Relaxed structures from a DFT study of interstitial H near the interface of Al2O3 on GaN(0001)

They can include metastable forms and reference structures, such as a clean host or a free molecule. Learned potentials proposed many of the starting structures, and made any amorphous part.

A periodic cell (Al52Ga75H5N75O79, charge +1), relaxed in r2SCAN:
286
Lattice="11.4785 0 0 -0.4415 11.47 0 -0.3313 -0.3754 23.6772" pbc="T T T"
N 0.809 10.101 0.036
N 8.771 2.468 0.13
N 2.551 4.007 0.062
N 10.981 4.795 0.141
N 7.896 5.51 0.053
N 6.555 0.186 0.228
N 0.352 1.697 0.195
N 4.761 6.281 0.171
N 1.702 7.073 0.249
N 6.976 8.565 0.153
N 3.918 9.386 0.179
N 10.067 7.844 0.296
N 9.169 10.899 0.287
Ga 5.174 1.491 0.67
Ga 2.168 2.204 0.707
Ga 7.387 3.751 0.689
Ga 2.556 10.643 0.741
Ga 10.5 3.018 0.791
Ga 4.327 4.487 0.756
Ga 1.253 5.254 0.805
Ga 9.603 6.019 0.821
Ga 6.574 6.76 0.776
Ga 3.496 7.592 0.819
Ga 0.362 8.371 0.837
Ga 5.682 9.841 0.826
Ga 10.98 11.345 0.804
Ga 8.316 0.74 0.859
Ga 8.699 9.093 0.889
N 5.192 1.452 2.656
N 2.12 2.211 2.672
N 10.513 2.98 2.734
N 7.404 3.736 2.678
N 4.315 4.498 2.711
N 1.242 5.271 2.743
N 6.539 6.794 2.733
N 2.549 10.634 2.703
N 10.962 11.382 2.744
N 8.295 0.699 2.783
N 9.624 6.023 2.763
N 3.446 7.574 2.753
N 0.365 8.339 2.77
N 8.73 9.098 2.81
N 5.655 9.864 2.76
Ga 3.44 0.945 3.342
Ga 5.647 3.222 3.334
Ga 6.512 0.193 3.368
Ga 0.362 1.702 3.365
Ga 8.734 2.491 3.376
Ga 2.558 3.982 3.365
Ga 10.955 4.757 3.393
Ga 7.848 5.507 3.365
Ga 4.769 6.282 3.358
Ga 1.683 7.053 3.395
Ga 10.068 7.812 3.394
Ga 6.961 8.576 3.406
Ga 3.876 9.367 3.371
Ga 0.805 10.12 3.403
Ga 9.186 10.89 3.402
N 6.512 0.184 5.317
N 3.423 0.938 5.301
N 0.347 1.693 5.321
N 8.737 2.472 5.33
N 5.64 3.225 5.293
N 2.539 3.983 5.321
N 10.943 4.75 5.344
N 7.845 5.517 5.315
N 4.755 6.291 5.311
N 1.664 7.043 5.343
N 10.062 7.809 5.341
N 6.961 8.589 5.348
N 3.864 9.359 5.322
N 0.785 10.107 5.346
N 9.182 10.882 5.348
Ga 5.182 1.45 5.95
Ga 4.313 4.5 5.926
Ga 11.389 -0.085 5.99
Ga 8.282 0.682 5.959
Ga 2.103 2.2 5.974
Ga 10.506 2.963 5.977
Ga 7.401 3.738 5.954
Ga 1.224 5.261 5.987
Ga 9.608 6.024 5.962
Ga 6.525 6.795 5.95
Ga 3.43 7.57 5.952
Ga 0.343 8.322 5.985
Ga 8.741 9.09 5.969
Ga 5.629 9.871 5.96
Ga 2.545 10.631 5.973
N -0.085 -0.103 7.948
N 8.276 0.665 7.911
N 5.161 1.45 7.898
N 2.086 2.193 7.938
N 10.504 2.946 7.94
N 7.397 3.734 7.905
N 4.301 4.507 7.871
N 9.595 6.017 7.912
N 6.525 6.807 7.896
N 3.416 7.575 7.905
N 0.337 8.31 7.94
N 8.749 9.08 7.918
N 5.616 9.879 7.911
N 2.527 10.628 7.924
N 1.206 5.257 7.958
Ga 8.72 2.446 8.535
Ga 5.618 3.23 8.509
Ga 2.558 3.974 8.535
Ga 4.752 6.295 8.487
Ga 6.962 8.61 8.507
Ga 3.849 9.363 8.547
Ga 6.494 0.202 8.555
Ga 3.413 0.927 8.585
Ga 0.335 1.664 8.616
Ga 10.89 4.744 8.568
Ga 7.83 5.523 8.55
Ga 1.665 7.053 8.57
Ga 10.053 7.783 8.576
Ga 0.787 10.079 8.602
Ga 9.175 10.87 8.556
N 5.602 3.247 10.443
N 4.75 6.311 10.415
N 6.96 8.652 10.442
N 6.457 0.248 10.507
N 8.71 2.443 10.476
N 2.576 3.968 10.496
N 10.853 4.736 10.543
N 7.794 5.526 10.514
N 10.051 7.746 10.532
N 3.828 9.378 10.502
N 9.182 10.865 10.498
N 3.381 0.922 10.553
N 0.321 1.624 10.62
N 1.677 7.026 10.556
N 0.8 10.015 10.574
Ga 7.367 3.715 11.043
Ga 1.2 5.212 10.982
Ga 6.484 6.855 11.049
Ga 5.617 9.917 11.05
Ga 10.447 2.921 11.118
Ga 4.345 4.55 11.071
Ga 3.464 7.581 11.088
Ga 8.743 9.091 11.076
Ga 8.258 0.655 11.161
Ga 5.122 1.521 11.189
Ga 2.097 2.21 11.188
Ga 0.317 8.231 11.24
Ga 2.521 10.624 11.224
Ga -0.551 11.25 11.233
Ga 9.516 6.011 11.264
H 8.3 0.558 12.687
O 1.078 5.017 12.814
O 6.52 7.335 12.827
O 7.271 3.367 12.871
O 4.706 4.748 12.935
O 3.84 7.511 12.899
O 8.996 8.902 12.905
O 5.329 9.985 12.876
O 4.743 1.925 12.986
O 1.833 2.449 13.032
O -0.34 10.583 13.008
O 10.359 3.002 13.059
O 9 6.094 13.131
O 0.185 7.818 13.146
O 2.524 10.924 13.192
Al 8.073 7.609 13.645
Al 0.475 3.582 13.742
Al 5.577 3.309 13.759
Al 5.272 8.356 13.806
Al 8.693 2.911 13.861
Al 3.997 6.062 13.914
Al 0.819 6.359 13.921
Al 4.2 10.864 13.944
Al 10.474 9.101 14.044
Al 0.95 11.025 14.179
Al 2.822 2.45 14.516
O 8.578 1.31 14.669
O -0.308 5.234 14.82
O 2.401 6.163 14.752
O 6.933 8.585 14.842
Al 9.331 5.719 14.91
O 0.338 0.794 14.984
O 4.265 9.418 14.983
O 5.442 0.502 15.064
O 4.1 3.575 15.066
O 5.046 6.834 15.075
O 9.631 7.614 15.089
O 6.623 2.978 15.236
O 8.96 3.997 15.181
O 0.657 9.588 15.204
O 9.398 10.226 15.17
Al 10.072 0.486 15.261
O 1.309 3.16 15.31
O 2.971 0.893 15.537
Al 6.999 1.172 15.57
O 7.516 5.931 15.639
Al 7.932 9.614 15.918
Al 6.476 7.295 16.128
Al 7.459 4.212 16.295
H 2.359 0.882 16.392
Al 0.498 1.99 16.485
Al 2.43 6.494 16.491
O 7.234 11.081 16.525
Al 4.584 0.907 16.644
Al -0.151 5.078 16.623
O 10.239 1.5 16.695
Al 4.076 9.168 16.676
Al 4.339 3.965 16.787
O 2.599 8.216 16.794
O 9.728 5.823 16.942
O 0.747 6.526 16.886
Al 0.957 9.037 16.854
Al 9.601 7.607 17.017
O 7.95 8.261 17.072
O 6.227 1.464 17.235
O 5.932 4.546 17.389
O 3.217 5.227 17.434
O 5.324 8.051 17.356
O 10.745 8.903 17.41
O 3.891 2.4 17.49
O 0.012 3.543 17.484
O 4.01 10.764 17.485
O 1.477 1.043 17.607
O 8.516 3.823 17.785
Al 9.594 2.466 17.998
Al 7.216 0.354 18.078
O 1.562 9.79 18.432
Al 9.08 5.372 18.689
O 8.561 1.187 18.75
Al 1.556 -0.044 19.028
O 9.697 7.221 18.985
Al 5.083 7.687 19.076
Al 10.283 9.311 19.096
Al 3.549 2.394 19.249
Al 5.963 4.693 19.21
O 2.184 3.623 19.349
O 5.93 10.817 19.257
O -0.599 11.022 19.266
O 10.675 2.166 19.434
Al 0.338 3.513 19.386
O 10.739 4.977 19.404
Al 2.932 5.336 19.367
O 4.669 6.012 19.425
O 3.752 8.818 19.424
O 8.698 10.133 19.354
Al 4.103 10.656 19.37
O 3.334 0.606 19.521
O 1.676 6.639 19.459
Al 9.915 0.504 19.684
O 7.584 5.239 19.725
Al 1.943 8.444 19.652
O 4.996 3.299 19.776
Al -0.197 6.679 19.811
O 6.512 8.109 19.942
Al 7.131 9.7 19.877
O 0.112 8.501 20.068
O 1.573 -0.279 21.115
O 0.554 3.662 21.295
O 3.079 5.131 21.285
O 3.965 10.649 21.297
O 9.382 0.646 21.415
O 6.79 2.064 21.393
O 3.418 2.286 21.429
O 10.785 6.32 21.549
O 2.043 8.655 21.467
Al 5.352 2.981 21.64
O 9.001 3.865 21.584
O 5.859 4.821 21.585
O 7.258 9.779 21.642
Al 3.127 0.451 21.676
Al 7.649 5.162 21.681
O 8.043 6.949 21.736
O 4.839 7.663 21.738
O 10.044 9.278 21.741
Al 0.483 9.614 21.762
Al 8.405 2.14 21.927
Al 2.251 3.654 21.858
Al 6.646 8.087 21.899
Al 10.632 4.535 21.951
Al 4.498 5.916 21.989
Al 3.668 9.02 22.003
Al 8.786 10.493 22.149
Al 9.651 7.545 22.151
H 6.27 -0.213 22.885
H -0.007 1.296 22.851
H 1.366 6.729 22.906
N 3.103 0.534 23.634
N 5.278 2.881 23.649

A periodic cell (Al52Ga75H5N75O79, net moment 1 μB), relaxed in r2SCAN:
286
Lattice="11.4785 0 0 -0.4415 11.47 0 -0.3313 -0.3754 23.6772" pbc="T T T"
N 0.796 10.097 0.047
N 8.756 2.464 0.133
N 2.537 4.007 0.081
N 10.967 4.788 0.137
N 7.882 5.505 0.055
N 6.547 0.183 0.238
N 0.344 1.693 0.2
N 4.754 6.273 0.174
N 6.973 8.56 0.156
N 3.916 9.38 0.189
N 1.693 7.069 0.254
N 10.059 7.836 0.296
N 9.157 10.894 0.291
Ga 5.171 1.492 0.69
Ga 2.162 2.201 0.716
Ga 7.374 3.749 0.695
Ga 2.55 10.636 0.746
Ga 10.488 3.014 0.787
Ga 4.318 4.482 0.764
Ga 1.237 5.251 0.807
Ga 9.592 6.012 0.818
Ga 6.565 6.757 0.777
Ga 3.49 7.586 0.819
Ga 0.352 8.365 0.84
Ga 5.679 9.836 0.83
Ga 10.968 11.343 0.805
Ga 8.307 0.738 0.863
Ga 8.694 9.086 0.89
N 5.188 1.452 2.672
N 2.114 2.211 2.681
N 10.506 2.981 2.734
N 7.399 3.738 2.687
N 4.309 4.499 2.721
N 1.233 5.272 2.747
N 6.533 6.794 2.736
N 2.543 10.633 2.71
N 10.954 11.383 2.746
N 8.289 0.7 2.787
N 9.617 6.023 2.764
N 3.44 7.573 2.756
N 0.358 8.338 2.773
N 8.726 9.097 2.812
N 5.652 9.864 2.765
Ga 3.434 0.945 3.349
Ga 5.642 3.225 3.343
Ga 6.509 0.193 3.376
Ga 0.355 1.704 3.369
Ga 8.729 2.493 3.381
Ga 2.55 3.985 3.369
Ga 10.947 4.758 3.396
Ga 7.843 5.509 3.37
Ga 4.764 6.284 3.363
Ga 1.677 7.053 3.398
Ga 10.062 7.811 3.397
Ga 6.957 8.576 3.41
Ga 3.871 9.367 3.374
Ga 0.798 10.121 3.405
Ga 9.18 10.89 3.405
N 6.511 0.189 5.322
N 3.42 0.943 5.306
N 0.342 1.7 5.323
N 8.734 2.478 5.334
N 5.638 3.232 5.3
N 2.535 3.99 5.325
N 10.939 4.755 5.347
N 7.843 5.524 5.32
N 4.754 6.297 5.315
N 1.661 7.048 5.344
N 10.058 7.813 5.344
N 3.862 9.363 5.324
N 0.78 10.112 5.347
N 6.96 8.594 5.35
N 9.178 10.887 5.35
Ga 4.31 4.507 5.933
Ga 11.385 -0.079 5.993
Ga 8.281 0.688 5.967
Ga 5.18 1.455 5.955
Ga 2.099 2.207 5.979
Ga 10.503 2.97 5.986
Ga 7.4 3.745 5.961
Ga 1.22 5.267 5.993
Ga 9.605 6.029 5.971
Ga 6.524 6.802 5.958
Ga 3.428 7.574 5.956
Ga 0.34 8.326 5.988
Ga 8.739 9.096 5.976
Ga 5.628 9.876 5.964
Ga 2.541 10.635 5.976
N -0.087 -0.09 7.945
N 8.277 0.676 7.917
N 5.162 1.46 7.9
N 2.085 2.206 7.937
N 10.504 2.959 7.944
N 7.399 3.747 7.909
N 4.301 4.519 7.874
N 9.595 6.025 7.919
N 6.527 6.82 7.901
N 3.416 7.58 7.903
N 0.335 8.316 7.938
N 8.75 9.093 7.922
N 5.619 9.889 7.91
N 2.525 10.635 7.922
N 1.204 5.266 7.961
Ga 8.721 2.458 8.545
Ga 5.618 3.242 8.515
Ga 2.558 3.986 8.545
Ga 4.754 6.306 8.497
Ga 6.963 8.624 8.52
Ga 3.852 9.369 8.545
Ga 6.495 0.21 8.562
Ga 3.411 0.938 8.585
Ga 0.334 1.675 8.625
Ga 10.892 4.756 8.584
Ga 7.83 5.535 8.563
Ga 1.665 7.062 8.576
Ga 10.052 7.793 8.584
Ga 0.78 10.088 8.604
Ga 9.178 10.883 8.57
N 5.606 3.266 10.442
N 4.76 6.327 10.421
N 6.462 0.26 10.51
N 3.381 0.934 10.539
N 8.714 2.461 10.482
N 2.58 3.984 10.503
N 7.797 5.543 10.524
N 10.05 7.76 10.534
N 6.966 8.675 10.451
N 3.836 9.382 10.485
N 9.192 10.889 10.509
N 0.322 1.643 10.616
N 10.858 4.753 10.559
N 1.681 7.037 10.554
N 0.788 10.025 10.559
Ga 1.207 5.227 11.006
Ga 10.451 2.935 11.136
Ga 7.368 3.73 11.053
Ga 4.35 4.567 11.087
Ga 6.49 6.878 11.07
Ga 3.467 7.595 11.093
Ga 8.753 9.115 11.089
Ga 5.612 9.932 11.071
Ga 8.261 0.672 11.171
Ga 5.122 1.533 11.182
Ga 2.1 2.221 11.19
Ga 0.32 8.246 11.242
Ga 2.517 10.62 11.201
Ga 9.517 6.031 11.281
Ga -0.536 11.273 11.267
H 8.303 0.595 12.7
O 1.102 5.044 12.841
O 6.548 7.391 12.835
O 7.275 3.392 12.879
O 4.709 4.789 12.942
O 3.838 7.518 12.9
O 9.041 8.953 12.916
O 5.303 10.006 12.887
O 4.745 1.965 12.955
O 1.808 2.471 13.022
O -0.292 10.683 13.037
O 10.359 3.025 13.069
O 9.001 6.131 13.14
O 0.191 7.838 13.13
O 2.523 10.855 13.088
Al 8.107 7.671 13.66
Al 5.568 3.33 13.761
Al 0.482 3.6 13.767
Al 5.266 8.387 13.812
Al 8.689 2.919 13.877
Al 3.973 6.088 13.943
Al 0.813 6.392 13.937
Al 4.126 10.896 13.95
Al 10.547 9.184 14.058
Al 1.061 11.136 14.251
Al 2.821 2.411 14.496
O 8.574 1.33 14.701
O -0.31 5.247 14.827
O 2.38 6.236 14.806
Al 9.322 5.744 14.923
O 6.943 8.621 14.86
O 5.475 0.482 15.029
O 0.32 0.826 15.027
O 4.085 3.589 15.033
O 4.216 9.42 14.978
O 5.058 6.867 15.065
O 9.656 7.627 15.1
O 0.644 9.607 15.148
O 2.996 0.781 15.224
O 6.62 2.989 15.235
O 8.962 4.015 15.188
O 9.4 10.242 15.195
Al 10.065 0.501 15.291
O 1.318 3.158 15.335
Al 6.971 1.179 15.591
O 7.504 5.939 15.649
Al 7.936 9.642 15.953
Al 6.484 7.319 16.126
Al 7.448 4.22 16.294
Al 4.434 0.86 16.524
Al 0.539 1.945 16.516
Al -0.188 5.006 16.627
Al 2.346 6.536 16.562
O 7.222 11.101 16.558
Al 4.025 9.15 16.664
O 10.245 1.443 16.76
Al 4.306 3.971 16.755
O 9.708 5.824 16.947
O 2.492 8.283 16.858
Al 0.978 9.403 16.903
H 1.5 -0.157 17.019
O 0.72 6.375 17.042
Al 9.663 7.629 17.011
O 7.984 8.266 17.079
O 6.11 1.444 17.22
O 3.786 2.387 17.387
O 5.908 4.526 17.378
O 3.227 5.256 17.442
O 5.301 8.055 17.351
O -0.033 3.485 17.506
O 10.803 8.937 17.457
O 3.93 10.751 17.462
O 1.385 1.082 17.842
O 8.5 3.811 17.781
Al 9.574 2.446 18.014
Al 7.126 0.379 18.085
Al 9.066 5.369 18.678
O 1.62 9.848 18.657
O 8.492 1.188 18.767
O 9.71 7.23 18.99
Al 3.513 2.382 19.143
Al 5.082 7.67 19.071
Al 10.257 9.271 19.146
Al 5.942 4.669 19.193
O 5.864 10.801 19.247
Al 1.513 -0.035 19.259
O 2.164 3.607 19.347
Al 4.023 10.632 19.344
Al 0.308 3.476 19.392
O 10.708 4.95 19.427
Al 2.93 5.316 19.369
O 4.671 5.998 19.443
O 8.661 10.119 19.356
O -0.638 10.98 19.403
O 10.613 2.151 19.481
O 1.686 6.616 19.518
O 3.759 8.775 19.466
O 3.34 0.643 19.59
Al 9.851 0.479 19.69
O 4.944 3.283 19.737
O 7.564 5.227 19.717
Al 1.944 8.411 19.704
Al -0.189 6.652 19.802
O 6.508 8.097 19.941
Al 7.084 9.707 19.869
O 0.103 8.468 20.118
O 1.569 -0.245 21.192
O 0.547 3.637 21.306
O 3.075 5.113 21.296
O 3.947 10.637 21.309
O 9.328 0.632 21.426
O 6.751 2.059 21.397
O 3.439 2.301 21.52
O 2.033 8.653 21.511
Al 5.301 2.964 21.634
O 8.976 3.852 21.591
O 5.841 4.791 21.583
O 10.773 6.298 21.551
O 7.223 9.776 21.642
Al 3.16 0.469 21.705
Al 7.629 5.146 21.671
O 8.031 6.933 21.737
O 4.838 7.649 21.758
O 10.015 9.266 21.752
Al 0.468 9.603 21.775
Al 8.369 2.13 21.926
Al 2.246 3.644 21.875
Al 10.616 4.517 21.938
Al 6.638 8.077 21.893
Al 4.492 5.902 21.987
Al 3.669 9.012 22.008
Al 9.643 7.526 22.146
Al 8.755 10.479 22.15
H 6.257 -0.213 22.894
H -0.008 1.292 22.856
H 1.356 6.727 22.911
N 3.104 0.529 23.663
N 5.273 2.878 23.672

A periodic cell (Al52Ga75H5N75O79, net moment 1 μB), relaxed in r2SCAN:
286
Lattice="11.4785 0 0 -0.4415 11.47 0 -0.3313 -0.3754 23.6772" pbc="T T T"
N 2.548 3.996 0.047
N 7.893 5.504 0.041
N 0.803 10.09 0.026
N 8.77 2.462 0.122
N 10.977 4.787 0.135
N 6.972 8.559 0.141
N 6.552 0.18 0.22
N 0.348 1.689 0.185
N 4.759 6.273 0.166
N 1.7 7.064 0.24
N 3.917 9.377 0.174
N 10.062 7.837 0.286
N 9.165 10.892 0.275
Ga 5.174 1.484 0.672
Ga 2.162 2.197 0.706
Ga 7.387 3.746 0.691
Ga 2.551 10.631 0.742
Ga 10.497 3.01 0.791
Ga 4.323 4.479 0.753
Ga 1.251 5.245 0.802
Ga 9.599 6.012 0.82
Ga 6.572 6.755 0.775
Ga 3.493 7.584 0.819
Ga 0.357 8.359 0.836
Ga 5.681 9.835 0.826
Ga 10.975 11.339 0.8
Ga 8.312 0.734 0.856
Ga 8.695 9.086 0.886
N 5.188 1.447 2.65
N 2.116 2.205 2.666
N 10.508 2.975 2.73
N 7.4 3.732 2.673
N 4.312 4.492 2.703
N 1.239 5.265 2.736
N 6.536 6.789 2.728
N 3.443 7.568 2.749
N 2.545 10.628 2.698
N 10.956 11.376 2.736
N 8.291 0.695 2.776
N 9.619 6.018 2.759
N 0.36 8.332 2.764
N 8.726 9.092 2.803
N 5.653 9.859 2.756
Ga 3.436 0.94 3.342
Ga 5.643 3.218 3.336
Ga 6.509 0.188 3.369
Ga 0.358 1.697 3.365
Ga 8.729 2.486 3.379
Ga 2.555 3.977 3.365
Ga 10.951 4.753 3.393
Ga 7.844 5.502 3.369
Ga 4.767 6.276 3.359
Ga 1.68 7.046 3.395
Ga 10.063 7.808 3.396
Ga 6.959 8.571 3.409
Ga 3.873 9.361 3.373
Ga 0.799 10.114 3.401
Ga 9.181 10.885 3.402
N 6.51 0.18 5.316
N 3.421 0.933 5.299
N 0.342 1.689 5.318
N 8.731 2.468 5.331
N 5.638 3.221 5.292
N 2.537 3.98 5.319
N 10.939 4.747 5.341
N 7.842 5.513 5.317
N 4.754 6.286 5.31
N 1.661 7.039 5.339
N 10.057 7.805 5.341
N 6.959 8.585 5.349
N 3.863 9.353 5.322
N 0.78 10.102 5.341
N 9.176 10.878 5.346
Ga 4.311 4.497 5.929
Ga 11.383 -0.09 5.988
Ga 8.279 0.678 5.967
Ga 5.18 1.446 5.951
Ga 2.099 2.197 5.973
Ga 10.5 2.96 5.978
Ga 7.396 3.734 5.96
Ga 1.22 5.258 5.987
Ga 9.605 6.021 5.968
Ga 6.522 6.793 5.955
Ga 3.427 7.564 5.954
Ga 0.34 8.317 5.986
Ga 8.738 9.088 5.976
Ga 5.628 9.869 5.964
Ga 2.539 10.626 5.971
N -0.092 -0.106 7.941
N 8.27 0.663 7.922
N 5.159 1.449 7.9
N 2.081 2.193 7.935
N 10.495 2.947 7.938
N 7.389 3.734 7.914
N 4.3 4.506 7.875
N 9.59 6.015 7.918
N 6.523 6.809 7.902
N 3.413 7.568 7.905
N 0.332 8.306 7.939
N 8.748 9.082 7.926
N 5.616 9.882 7.914
N 2.52 10.621 7.92
N 1.201 5.256 7.957
Ga 8.716 2.446 8.541
Ga 5.611 3.228 8.52
Ga 2.555 3.975 8.532
Ga 4.751 6.293 8.496
Ga 6.96 8.613 8.515
Ga 3.848 9.358 8.539
Ga 6.488 0.204 8.568
Ga 3.408 0.922 8.574
Ga 0.324 1.66 8.609
Ga 10.888 4.742 8.572
Ga 7.826 5.523 8.558
Ga 1.662 7.051 8.573
Ga 10.051 7.781 8.582
Ga 0.775 10.076 8.602
Ga 9.175 10.872 8.57
N 4.756 6.31 10.426
N 6.443 0.258 10.529
N 3.374 0.912 10.535
N 8.705 2.445 10.485
N 5.591 3.245 10.462
N 2.577 3.97 10.494
N 7.791 5.524 10.525
N 10.049 7.744 10.541
N 6.963 8.661 10.452
N 3.832 9.37 10.485
N 9.189 10.876 10.516
N 0.304 1.62 10.603
N 10.852 4.734 10.552
N 1.677 7.022 10.563
N 0.784 10.01 10.568
Ga 7.361 3.713 11.048
Ga 1.199 5.209 10.988
Ga 2.08 2.2 11.137
Ga 10.445 2.919 11.124
Ga 4.338 4.555 11.089
Ga 6.489 6.864 11.062
Ga 3.465 7.583 11.085
Ga 8.751 9.1 11.08
Ga 5.609 9.92 11.058
Ga 8.253 0.657 11.172
Ga 5.087 1.526 11.2
Ga 0.318 8.23 11.247
Ga 2.512 10.602 11.2
Ga 9.515 6.009 11.268
Ga -0.538 11.255 11.273
H 8.291 0.572 12.701
O 1.095 5.006 12.827
O 6.553 7.363 12.838
O 7.26 3.354 12.878
O 3.852 7.522 12.896
O 9.042 8.947 12.915
O 5.321 9.986 12.882
O 4.622 2.011 13.007
O 1.81 2.4 12.974
O 4.706 4.771 12.963
O 10.37 3 13.071
O 9.001 6.115 13.14
O -0.268 10.647 13.061
O 2.539 10.845 13.102
O 0.202 7.833 13.167
Al 8.115 7.657 13.649
Al 0.529 3.534 13.722
Al 5.578 3.335 13.781
Al 5.285 8.372 13.799
Al 8.697 2.912 13.868
Al 3.993 6.092 13.923
Al 0.818 6.353 13.923
Al 4.145 10.849 13.944
Al 10.54 9.172 14.046
Al 2.961 2.333 14.345
Al 1.084 11.124 14.269
O 8.592 1.317 14.69
O -0.309 5.256 14.839
O 2.402 6.179 14.769
Al 9.331 5.729 14.907
O 6.944 8.609 14.852
O 5.498 0.468 14.993
O 0.326 0.811 15.019
O 4.242 9.4 14.98
O 4.129 3.508 15.087
O 5.057 6.855 15.073
O 9.621 7.622 15.097
O 6.65 2.97 15.23
O 8.957 4.011 15.182
O 0.692 9.638 15.236
O 9.411 10.233 15.198
Al 10.075 0.491 15.278
O 3.013 0.76 15.255
O 1.389 3.131 15.264
Al 6.992 1.17 15.563
O 7.504 5.929 15.685
Al 7.933 9.639 15.933
Al 6.482 7.313 16.124
Al 7.446 4.209 16.294
Al 0.513 2.015 16.406
Al 4.476 0.831 16.504
Al 2.412 6.474 16.511
O 7.232 11.105 16.542
Al -0.164 5.086 16.63
O 10.263 1.492 16.725
Al 4.063 9.136 16.664
Al 4.285 3.888 16.8
O 2.586 8.197 16.835
O 0.741 6.513 16.934
Al 0.966 9.067 16.874
O 9.719 5.835 16.957
Al 9.601 7.621 16.998
O 7.955 8.284 17.084
O 6.111 1.442 17.194
O 5.891 4.468 17.387
O 3.197 5.188 17.441
O 5.324 8.047 17.357
O 10.755 8.9 17.424
O 3.747 2.302 17.502
O 0.049 3.544 17.458
O 3.966 10.737 17.452
H 2.326 1.507 17.576
O 1.424 1.146 17.767
O 8.507 3.823 17.778
Al 9.564 2.455 17.994
Al 7.138 0.385 18.065
O 1.563 9.81 18.465
O 8.507 1.192 18.737
Al 9.073 5.379 18.68
O 9.693 7.239 19.003
Al 5.08 7.674 19.073
Al 10.253 9.279 19.11
Al 1.53 -0.09 19.182
Al 5.961 4.681 19.19
O 5.893 10.816 19.242
Al 3.568 2.378 19.339
O 8.678 10.136 19.35
Al 4.072 10.635 19.337
O -0.629 11.014 19.258
O 10.638 2.167 19.425
Al 0.325 3.501 19.366
O 2.186 3.602 19.364
O 10.735 4.975 19.378
Al 2.928 5.321 19.365
O 4.668 5.997 19.408
O 3.746 8.798 19.417
O 3.309 0.585 19.524
O 1.678 6.624 19.474
Al 9.87 0.491 19.661
O 7.574 5.242 19.708
Al 1.945 8.425 19.654
O 5.02 3.278 19.769
Al -0.197 6.669 19.804
O 6.506 8.111 19.933
Al 7.105 9.71 19.864
O 0.117 8.495 20.07
O 1.562 -0.296 21.115
O 0.541 3.654 21.28
O 3.087 5.114 21.276
O 3.951 10.633 21.283
O 9.371 0.638 21.399
O 6.797 2.051 21.381
O 3.411 2.268 21.398
O 10.778 6.308 21.537
O 2.043 8.646 21.466
O 8.996 3.863 21.571
O 5.859 4.813 21.576
O 7.242 9.783 21.63
Al 3.133 0.431 21.697
Al 5.377 2.981 21.653
Al 7.646 5.16 21.68
O 8.035 6.945 21.722
O 4.834 7.65 21.724
O 10.03 9.266 21.721
Al 2.239 3.647 21.849
Al 0.472 9.578 21.77
Al 8.409 2.135 21.924
Al 6.641 8.085 21.891
Al 10.626 4.526 21.951
Al 4.497 5.905 21.992
Al 3.668 9.008 22.004
Al 9.643 7.532 22.143
Al 8.775 10.487 22.139
H -0.015 1.293 22.841
H 6.269 -0.22 22.877
H 1.365 6.72 22.897
N 3.1 0.525 23.628
N 5.276 2.874 23.637
